Relaxed surfaces of CrNaSe2 (R-3m)

Miller indices refer to the conventional cell with roughly a = 3.7 Å, c = 20.4 Å. A slab's termination, or an adsorbate's site, needn't be the most stable one. Unless it was free, the lattice is the bulk crystal's, which may come from another functional.

A (10-14) slab (6 Cr, 6 Na and 12 Se atoms, net moment 18 μB), relaxed in r2SCAN:
24
Lattice="3.7615 0 0 0 8.0398 0 0 0 28.8739" pbc="T T F"
Se 0 4.572 7.387
Na 1.881 2.267 7.496
Se 0 7.956 7.746
Cr 1.881 6.204 7.789
Se 1.881 6.322 10.238
Cr 0 0.016 10.329
Na 0 4.004 10.253
Se 1.881 1.746 10.487
Se 0 0.025 12.891
Cr 1.881 1.767 13.06
Na 1.881 5.763 13.106
Se 0 3.5 13.236
Se 1.881 1.779 15.638
Cr 0 3.513 15.814
Na 0 7.556 15.768
Se 1.881 5.254 15.983
Se 0 3.534 18.387
Cr 1.881 5.263 18.545
Na 1.881 1.276 18.621
Se 0 6.998 18.636
Se 1.881 5.363 21.128
Cr 0 7.115 21.085
Na 0 3.013 21.378
Se 1.881 0.708 21.487

A (10-17) slab (12 Cr, 12 Na and 24 Se atoms, net moment 36 μB), relaxed in r2SCAN:
48
Lattice="7.523 0 0 -1.8808 10.1759 0 0 0 27.8151" pbc="T T F"
Na 0 6.335 7.516
Se 1.898 4.459 8.206
Se 5.624 4.46 8.21
Cr 0.002 2.826 8.731
Cr 3.759 2.812 8.721
Se 1.883 1.121 8.765
Se 5.64 1.141 8.776
Na 1.914 9.256 9.6
Na 5.608 9.258 9.605
Se 3.761 7.044 10.318
Se 0.001 7.064 10.295
Cr 1.889 5.334 10.64
Cr 5.633 5.334 10.641
Se 0.001 3.641 11.038
Se 3.76 3.636 11.03
Na 1.876 1.414 11.693
Na 5.647 1.425 11.704
Se 1.882 9.477 12.541
Se 5.641 9.476 12.531
Cr 3.763 7.747 12.794
Cr -0.002 7.763 12.806
Se 1.876 6.036 13.11
Se 5.646 6.036 13.11
Na 0.002 3.869 13.909
Na 3.759 3.874 13.906
Se 1.885 1.706 14.705
Se 5.638 1.707 14.705
Cr 1.882 10.155 15.009
Cr 5.641 10.172 15.021
Se -0.001 8.441 15.275
Se 3.763 8.443 15.284
Na 1.886 6.329 16.122
Na 5.637 6.317 16.111
Se 0.001 4.107 16.785
Se 3.761 4.102 16.777
Cr 1.873 2.408 17.176
Cr 5.651 2.408 17.174
Se 0.001 0.698 17.497
Se 3.761 0.678 17.52
Na -0.033 8.663 18.215
Na 3.795 8.661 18.21
Se 1.878 6.622 19.05
Se 5.645 6.601 19.039
Cr 0.002 4.931 19.094
Cr 3.76 4.917 19.084
Se 1.863 3.284 19.609
Se 5.661 3.283 19.605
Na 3.762 1.408 20.299
